Relaxed surfaces of Ir14Si14Er6CaSr (P4mm)

Miller indices refer to the conventional cell with roughly a = 4.1 Å, c = 36.6 Å. A slab's termination, or an adsorbate's site, needn't be the most stable one. Unless it was free, the lattice is the bulk crystal's, which may come from another functional.

A (113) slab (4 Ca, 24 Er, 56 Ir, 56 Si and 4 Sr atoms), relaxed in r2SCAN with the first 53 atoms held:
144
Lattice="5.7482 0 0 2.8741 37.6763 0 0 0 26.6265" pbc="T T F"
Er 2.874 21.386 11.23
Er 2.874 9.465 11.38
Si 5.748 22.619 11.52
Si 5.748 10.571 11.64
Ir 4.311 29.306 11.616
Ir 7.185 29.306 11.616
Si 5.748 35.632 11.627
Er 2.874 36.77 11.894
Ir 1.437 18.716 12.079
Ir 4.311 18.716 12.079
Si 2.874 25.049 12.091
Si 2.874 0.291 12.175
Ir 1.437 6.712 12.209
Ir 4.311 6.712 12.209
Si 2.874 13.164 12.249
Er 5.748 13.968 12.438
Sr 5.748 26.395 12.408
Si 5.748 2.725 12.748
Si 2.874 27.742 12.724
Ir 4.311 34.07 12.735
Ir 7.185 34.07 12.735
Ca 2.874 3.936 13.032
Er 2.874 16.234 12.971
Si 5.748 17.036 13.16
Ir 4.311 23.487 13.2
Ir 7.185 23.487 13.2
Si 5.748 5.15 13.318
Ir 1.437 11.485 13.331
Ir 4.311 11.485 13.331
Si 5.748 30.173 13.296
Er 2.874 31.376 13.579
Si 2.874 19.632 13.77
Si 5.748 32.507 13.844
Ir 1.437 1.16 13.856
Ir 4.311 1.16 13.856
Si 2.874 7.583 13.89
Er 5.748 20.728 14.028
Er 5.748 8.807 14.178
Si 2.874 21.961 14.318
Si 2.874 9.913 14.438
Ir 4.311 28.648 14.413
Ir 7.185 28.648 14.413
Si 2.874 34.974 14.424
Er 5.748 36.112 14.692
Ir 1.437 18.059 14.876
Ir 4.311 18.059 14.876
Si 5.748 24.391 14.889
Ir 1.437 6.055 15.007
Ir 4.311 6.055 15.007
Si 5.748 12.506 15.047
Si 2.874 37.309 14.973
Er 2.874 13.31 15.236
Sr 2.874 25.738 15.205
Si 5.748 31.528 7.722
Ir 1.321 12.854 7.951
Si 2.874 20.936 8.187
Er 2.874 32.612 8.171
Si 2.905 9.003 8.336
Si 5.748 33.788 8.286
Ir 1.457 2.337 8.368
Ir 4.295 2.337 8.367
Er 5.805 10.152 8.726
Er 5.749 21.991 8.659
Si 2.897 11.37 8.785
Si 2.874 23.192 8.785
Ir 4.335 30.118 8.875
Ir 7.161 30.118 8.875
Si 2.873 36.319 8.879
Er 5.748 37.607 9.111
Sr 2.874 27.143 9.192
Ir 4.268 19.476 9.349
Ir 7.226 19.48 9.348
Si 5.749 0.906 9.421
Er 2.851 14.48 9.444
Si 5.748 25.751 9.387
Ir 1.471 7.574 9.462
Ir 4.314 7.569 9.471
Si 5.699 13.891 9.526
Si 2.878 3.386 9.881
Ca 5.755 4.687 9.904
Si 5.748 28.455 9.859
Ir 4.317 34.754 9.889
Ir 7.179 34.754 9.889
Er 5.745 17.012 10.087
Si 2.869 17.724 10.296
Ir 4.31 24.179 10.348
Ir 7.186 24.179 10.347
Si 2.881 5.901 10.421
Ir 4.297 12.153 10.535
Si 2.874 30.826 10.53
Ir 1.42 12.159 10.581
Er 5.748 32.026 10.783
Si 5.747 20.253 10.976
Si 2.874 33.217 11.048
Ir 1.44 1.852 11.1
Ir 4.31 1.85 11.1
Si 5.76 8.244 11.127
Si 5.749 27.023 15.509
Ir 4.305 33.378 15.477
Ir 7.192 33.378 15.477
Si 2.876 2.027 15.571
Er 5.738 15.558 15.724
Ca 5.75 3.305 15.797
Si 2.869 16.371 15.911
Ir 4.323 22.823 15.98
Ir 7.171 22.822 15.98
Si 2.876 4.49 16.11
Ir 1.422 10.802 16.132
Ir 4.295 10.827 16.088
Si 2.874 29.416 16.187
Er 5.749 30.73 16.575
Ir 1.435 0.479 16.711
Ir 4.316 0.478 16.712
Si 5.746 18.833 16.657
Si 2.874 31.811 16.671
Si 5.762 6.899 16.769
Er 2.936 8.069 16.985
Er 2.875 19.985 17.007
Si 5.747 21.212 17.078
Ir 4.35 27.844 17.156
Ir 7.148 27.843 17.155
Si 5.748 34.314 17.207
Si 5.749 9.314 17.312
Er 2.875 35.29 17.446
Ir 1.391 17.1 17.606
Ir 4.346 17.106 17.606
Ir 1.463 5.315 17.747
Ir 4.297 5.315 17.742
Si 2.874 23.663 17.72
Si 5.749 36.598 17.708
Si 2.82 11.938 17.79
Er 5.722 12.367 18.179
Ir 4.315 32.791 18.194
Ir 7.182 32.792 18.193
Si 5.751 1.51 18.252
Si 2.875 26.461 18.279
Sr 5.748 24.953 18.395
Er 2.869 14.897 18.589
Ir 4.272 22.044 18.63
Ir 7.224 22.043 18.629
Ca 2.876 2.637 18.663
Ir 4.174 10.288 18.74
Si 5.755 3.885 18.832
Si 5.74 15.568 18.76

A (112) slab (4 Ca, 24 Er, 56 Ir, 56 Si and 4 Sr atoms), relaxed in r2SCAN with the first 52 atoms held:
144
Lattice="5.7482 0 0 0 37.1241 0 0 0 26.6785" pbc="T T F"
Ir 1.437 4.182 11.298
Ir 4.311 4.182 11.298
Si 2.874 32.624 11.392
Si 0 15.585 11.63
Er 0 33.846 11.583
Er 2.874 16.401 11.758
Ir 1.437 25.95 11.8
Ir 4.311 25.95 11.8
Si 2.874 34.993 11.763
Ir 1.437 9.149 12.076
Ir 4.311 9.149 12.076
Er 0 18.7 12.119
Si 0 0.373 12.155
Si 2.874 19.514 12.246
Er 2.874 1.528 12.336
Si 0 2.742 12.527
Ir 1.437 31.188 12.621
Ir 4.311 31.188 12.621
Si 0 22.149 12.659
Ir 1.437 13.992 12.835
Ir 4.311 13.992 12.835
Er 2.874 23.262 12.833
Si 2.874 5.213 12.914
Si 0 24.513 13.03
Ca 0 6.442 13.107
Si 2.874 7.674 13.3
Si 2.874 26.979 13.416
Ir 1.437 36.023 13.379
Ir 4.311 36.023 13.379
Sr 0 28.346 13.63
Si 0 10.143 13.687
Si 2.874 29.712 13.844
Er 2.874 11.385 13.881
Ir 1.437 20.664 13.881
Ir 4.311 20.664 13.881
Ir 1.437 3.737 14.137
Ir 4.311 3.737 14.137
Si 0 12.508 14.057
Si 0 32.179 14.231
Er 2.874 33.401 14.422
Si 2.874 15.14 14.47
Er 0 15.956 14.598
Ir 1.437 25.505 14.64
Ir 4.311 25.505 14.64
Si 0 34.548 14.602
Ir 1.437 8.704 14.916
Ir 4.311 8.704 14.916
Er 2.874 18.255 14.958
Si 2.874 37.052 14.995
Si 0 19.069 15.086
Er 0 1.083 15.176
Si 2.874 2.297 15.366
Sr 0 29.285 7.65
Ir 1.426 36.87 7.839
Ir 4.322 36.87 7.839
Si 2.874 27.9 7.852
Si 0 11.101 8.041
Si 2.874 30.491 8.237
Er 2.874 12.221 8.392
Si 0 13.406 8.412
Ir 1.362 21.5 8.363
Ir 4.386 21.5 8.363
Ir 1.402 4.483 8.556
Ir 4.346 4.483 8.556
Si 0 33.099 8.612
Er 2.874 34.447 8.759
Si 2.874 16.211 8.928
Er 0 16.815 8.936
Si 0 35.417 8.928
Ir 1.408 26.532 9.007
Ir 4.34 26.532 9.007
Er 2.874 19.28 9.166
Si 2.874 0.789 9.302
Er 0 1.989 9.268
Ir 1.422 9.767 9.287
Ir 4.326 9.767 9.287
Si 0 19.902 9.44
Si 2.874 3.144 9.693
Ir 1.445 31.633 9.72
Ir 4.303 31.633 9.72
Si 2.874 22.594 9.757
Ca 2.874 6.944 9.91
Ir 1.444 14.499 9.941
Ir 4.304 14.499 9.941
Er 0 23.746 9.887
Si 0 5.647 10.004
Si 2.874 25.028 10.089
Si 0 8.179 10.374
Si 0 27.463 10.579
Ir 1.435 36.476 10.595
Ir 4.314 36.476 10.595
Sr 2.874 28.778 10.843
Si 2.874 10.598 10.888
Er 0 11.84 11.018
Si 0 30.174 10.961
Ir 1.442 21.114 11.095
Ir 4.306 21.114 11.095
Si 2.874 13.002 11.219
Ir 1.442 30.717 15.431
Ir 4.306 30.717 15.431
Si 2.874 21.649 15.497
Ir 1.441 13.551 15.62
Ir 4.307 13.551 15.62
Er 0 22.798 15.697
Si 0 4.762 15.762
Si 2.874 24.054 15.825
Ca 2.874 6.039 15.92
Si 0 7.232 16.131
Si 0 26.446 16.345
Ir 1.439 35.563 16.257
Ir 4.309 35.563 16.257
Si 2.874 9.663 16.603
Er 0 10.917 16.821
Ir 1.445 20.15 16.774
Ir 4.303 20.15 16.774
Si 0 29.311 16.775
Ir 1.445 3.313 17.029
Ir 4.304 3.313 17.029
Si 2.874 12.079 16.955
Sr 2.874 27.813 17.028
Si 2.874 31.8 17.025
Si 0 14.761 17.278
Er 0 32.786 17.262
Ir 1.414 24.857 17.434
Ir 4.334 24.857 17.434
Si 2.874 34.099 17.414
Er 2.874 15.379 17.557
Ir 1.415 8.172 17.703
Ir 4.334 8.172 17.703
Er 2.874 0.688 17.803
Er 0 17.843 17.789
Si 2.874 18.431 17.784
Si 0 36.676 17.75
Si 0 1.803 18.071
Ir 1.407 30.486 18.205
Ir 4.341 30.486 18.205
Si 0 21.222 18.316
Er 2.874 22.422 18.323
Ir 1.36 13.161 18.354
Ir 4.389 13.161 18.354
Si 2.874 4.45 18.505
Si 0 23.525 18.687
Ca 0 5.598 18.831
Si 2.874 6.848 18.916

A (112) slab (4 Ca, 24 Er, 56 Ir, 56 Si and 4 Sr atoms), relaxed in r2SCAN with the first 53 atoms held:
144
Lattice="5.7482 0 0 0 37.1241 0 0 0 26.6779" pbc="T T F"
Ir 1.437 9.149 11.318
Ir 4.311 9.149 11.318
Si 0 0.373 11.397
Er 0 18.7 11.36
Si 2.874 19.514 11.488
Er 2.874 1.528 11.578
Si 0 2.742 11.768
Si 0 22.149 11.901
Ir 1.437 31.188 11.863
Ir 4.311 31.188 11.863
Ir 1.437 13.992 12.077
Ir 4.311 13.992 12.077
Er 2.874 23.262 12.075
Si 2.874 5.213 12.156
Ca 0 6.442 12.348
Si 0 24.513 12.271
Si 2.874 7.674 12.541
Ir 1.437 36.023 12.621
Ir 4.311 36.023 12.621
Si 2.874 26.979 12.658
Si 0 10.143 12.928
Sr 0 28.346 12.872
Er 2.874 11.385 13.123
Ir 1.437 20.664 13.123
Ir 4.311 20.664 13.123
Si 2.874 29.712 13.086
Si 0 12.508 13.299
Ir 1.437 3.737 13.379
Ir 4.311 3.737 13.379
Si 0 32.179 13.473
Si 2.874 15.14 13.711
Er 2.874 33.401 13.664
Er 0 15.956 13.839
Si 0 34.548 13.844
Ir 1.437 25.505 13.881
Ir 4.311 25.505 13.881
Ir 1.437 8.704 14.157
Ir 4.311 8.704 14.157
Er 2.874 18.255 14.2
Si 2.874 37.052 14.237
Si 0 19.069 14.327
Er 0 1.083 14.418
Si 2.874 2.297 14.608
Si 2.874 21.704 14.74
Ir 1.437 30.743 14.702
Ir 4.311 30.743 14.702
Ir 1.437 13.547 14.916
Ir 4.311 13.547 14.916
Er 0 22.817 14.915
Si 0 4.768 14.995
Si 2.874 24.068 15.111
Ca 2.874 5.997 15.188
Si 0 7.229 15.381
Ir 1.428 4.498 7.819
Ir 4.32 4.498 7.819
Si 0 33.123 7.817
Si 2.874 16.172 8.033
Er 0 16.849 8.123
Er 2.874 34.223 8.178
Si 0 35.417 8.201
Ir 1.394 26.188 8.295
Ir 4.354 26.188 8.295
Er 2.874 19.31 8.498
Si 2.874 0.85 8.609
Ir 1.419 9.717 8.626
Ir 4.329 9.717 8.626
Er 0 2.155 8.73
Si 0 19.739 8.736
Si 2.874 3.145 8.983
Si 2.874 22.552 9.105
Ir 1.412 31.799 9.068
Ir 4.336 31.799 9.068
Si 0 5.654 9.244
Ca 2.874 6.959 9.187
Ir 1.474 14.714 9.283
Ir 4.274 14.714 9.283
Er 0 23.856 9.258
Si 2.874 24.87 9.452
Sr 2.874 28.853 9.456
Si 0 8.175 9.638
Si 0 27.368 9.737
Ir 1.431 36.494 9.733
Ir 4.318 36.494 9.733
Si 2.874 10.67 10.125
Er 0 11.903 10.089
Ir 1.42 21.084 10.237
Ir 4.328 21.084 10.237
Si 0 30.212 10.167
Si 2.874 13.076 10.364
Ir 1.434 4.224 10.579
Ir 4.315 4.224 10.579
Si 2.874 32.625 10.667
Er 0 33.837 10.824
Si 0 15.589 10.916
Er 2.874 16.406 11.024
Si 2.874 35.045 11.002
Ir 1.449 25.958 11.067
Ir 4.299 25.958 11.067
Ir 1.444 35.538 15.407
Ir 4.304 35.538 15.407
Si 0 26.507 15.545
Sr 2.874 27.899 15.662
Si 2.874 9.672 15.77
Er 0 10.943 15.928
Ir 1.436 20.198 15.896
Ir 4.312 20.198 15.896
Si 0 29.231 15.925
Si 2.874 12.085 16.124
Ir 1.433 3.271 16.261
Ir 4.315 3.271 16.261
Si 2.874 31.653 16.411
Si 0 14.654 16.616
Er 0 32.938 16.71
Si 2.874 34.069 16.725
Er 2.874 15.359 16.787
Ir 1.441 25.05 16.788
Ir 4.307 25.05 16.788
Ir 1.428 8.252 17.057
Ir 4.32 8.252 17.057
Si 0 36.608 17.053
Er 2.874 0.465 17.235
Er 0 17.933 17.207
Si 2.874 18.57 17.153
Si 0 1.802 17.387
Ir 1.41 30.155 17.498
Ir 4.338 30.155 17.498
Si 0 21.229 17.625
Si 2.874 4.396 17.721
Ir 1.393 12.975 17.692
Ir 4.355 12.975 17.692
Er 2.874 22.267 17.676
Si 0 23.564 17.88
Ca 0 5.534 18.042
Si 2.874 6.714 18.069
Ir 1.429 35.17 18.157
Ir 4.319 35.17 18.157
Si 2.874 26.172 18.279
Si 0 9.349 18.541
Er 2.874 10.541 18.586
Ir 1.503 19.775 18.641
Ir 4.245 19.775 18.641
Si 2.874 28.792 18.655
Sr 0 27.391 18.848
Si 0 11.635 18.991

A (111) slab (4 Ca, 24 Er, 56 Ir, 56 Si and 4 Sr atoms), relaxed in r2SCAN with the first 61 atoms held:
144
Lattice="5.7482 0 0 2.8741 36.7888 0 0 0 28.0403" pbc="T T F"
Ir 1.437 4.332 11.744
Ir 4.311 4.332 11.744
Si 2.874 22.351 11.715
Er 5.748 23.474 11.803
Si 2.874 24.736 11.902
Ir 1.437 9.344 12.137
Ir 4.311 9.344 12.137
Si 5.748 27.225 12.097
Sr 2.874 28.604 12.205
Si 5.748 29.983 12.313
Ir 1.437 14.232 12.52
Ir 4.311 14.232 12.52
Si 2.874 32.472 12.508
Er 5.748 33.705 12.605
Si 2.874 34.863 12.695
Si 2.874 0.601 12.893
Er 5.748 1.766 12.985
Ir 4.311 20.964 13.048
Ir 7.185 20.964 13.048
Si 2.874 2.992 13.081
Si 5.748 5.485 13.276
Ca 2.874 6.725 13.373
Ir 4.311 25.849 13.431
Ir 7.185 25.849 13.431
Si 5.748 7.969 13.471
Si 2.874 10.46 13.666
Er 5.748 11.714 13.764
Ir 4.311 31.135 13.845
Ir 7.185 31.135 13.845
Si 2.874 12.847 13.853
Si 5.748 15.503 14.061
Er 2.874 16.326 14.126
Ir 4.311 36.014 14.227
Ir 7.185 36.014 14.227
Er 5.748 18.646 14.308
Si 2.874 19.467 14.372
Ir 1.437 4.107 14.61
Ir 4.311 4.107 14.61
Si 5.748 22.126 14.58
Er 2.874 23.249 14.668
Si 5.748 24.512 14.767
Ir 1.437 9.12 15.002
Ir 4.311 9.12 15.002
Si 2.874 27 14.962
Sr 5.748 28.379 15.07
Si 2.874 29.758 15.178
Ir 1.437 14.007 15.385
Ir 4.311 14.007 15.385
Si 5.748 32.248 15.373
Er 2.874 33.48 15.47
Si 5.748 34.639 15.561
Si 5.748 0.376 15.759
Er 2.874 1.542 15.85
Si 5.748 2.767 15.946
Ir 4.311 20.74 15.913
Ir 7.185 20.74 15.913
Si 2.874 5.261 16.142
Ca 5.748 6.501 16.239
Si 2.874 7.744 16.336
Ir 4.311 25.625 16.296
Ir 7.185 25.625 16.296
Ir 4.265 26.152 7.825
Ir 7.231 26.152 7.825
Si 2.874 11.008 7.974
Er 5.747 12.145 8.241
Si 2.874 13.339 8.174
Er 2.874 16.741 8.414
Si 5.748 16.2 8.549
Er 5.748 19.16 8.613
Ir 4.31 36.458 8.654
Ir 7.186 36.457 8.654
Si 2.874 19.676 8.82
Si 5.748 22.54 8.911
Er 2.873 23.859 8.944
Sr 5.748 28.853 8.918
Si 5.748 24.881 9.042
Si 2.874 27.419 9.191
Ir 1.452 9.752 9.305
Ir 4.295 9.753 9.306
Si 2.874 30.163 9.496
Ir 1.425 14.532 9.622
Ir 4.323 14.532 9.622
Si 5.747 32.73 9.704
Er 2.873 34.08 9.752
Si 5.748 35.074 9.82
Si 5.748 0.845 10.028
Er 2.874 1.828 10.106
Ir 4.293 21.152 10.143
Ir 7.203 21.153 10.143
Si 5.748 3.174 10.287
Ca 5.749 7.022 10.345
Si 2.874 8.255 10.51
Si 2.874 5.742 10.558
Ir 4.324 26.078 10.593
Ir 7.172 26.078 10.593
Si 5.748 10.697 10.84
Er 2.874 11.948 10.877
Ir 4.308 31.347 10.925
Ir 7.188 31.348 10.925
Si 5.748 13.119 10.989
Si 2.874 15.707 11.221
Er 5.748 16.596 11.366
Ir 4.311 36.233 11.42
Ir 7.185 36.232 11.42
Er 2.874 18.828 11.539
Si 5.748 19.74 11.527
Si 5.748 10.175 16.637
Er 2.874 11.497 16.727
Ir 4.303 30.891 16.678
Ir 7.194 30.892 16.678
Si 5.748 12.624 16.805
Si 2.874 15.32 16.947
Ir 4.311 35.786 17.129
Ir 7.185 35.785 17.129
Er 5.749 15.94 17.158
Si 5.748 19.207 17.266
Ir 1.443 3.906 17.444
Ir 4.306 3.905 17.444
Er 2.875 18.557 17.354
Si 2.874 21.895 17.528
Er 5.749 22.93 17.48
Si 2.874 24.247 17.536
Ir 1.46 8.762 17.84
Ir 4.288 8.762 17.84
Si 5.748 26.787 17.756
Ir 1.504 13.807 18.136
Ir 4.244 13.807 18.136
Si 5.748 29.54 18.074
Si 2.874 32.069 18.227
Sr 2.874 28.097 18.344
Er 5.748 33.082 18.341
Si 2.875 34.405 18.371
Si 2.875 0.167 18.574
Ir 4.372 20.522 18.664
Ir 7.125 20.521 18.664
Er 5.748 1.478 18.755
Si 2.874 2.491 18.776
Si 5.748 5.016 19.05
Si 5.748 7.539 19.157
Ca 2.874 6.228 19.284
Ir 4.354 30.796 19.447
Ir 7.143 30.795 19.447
Ir 1.424 3.577 20.192
Ir 4.324 3.577 20.193
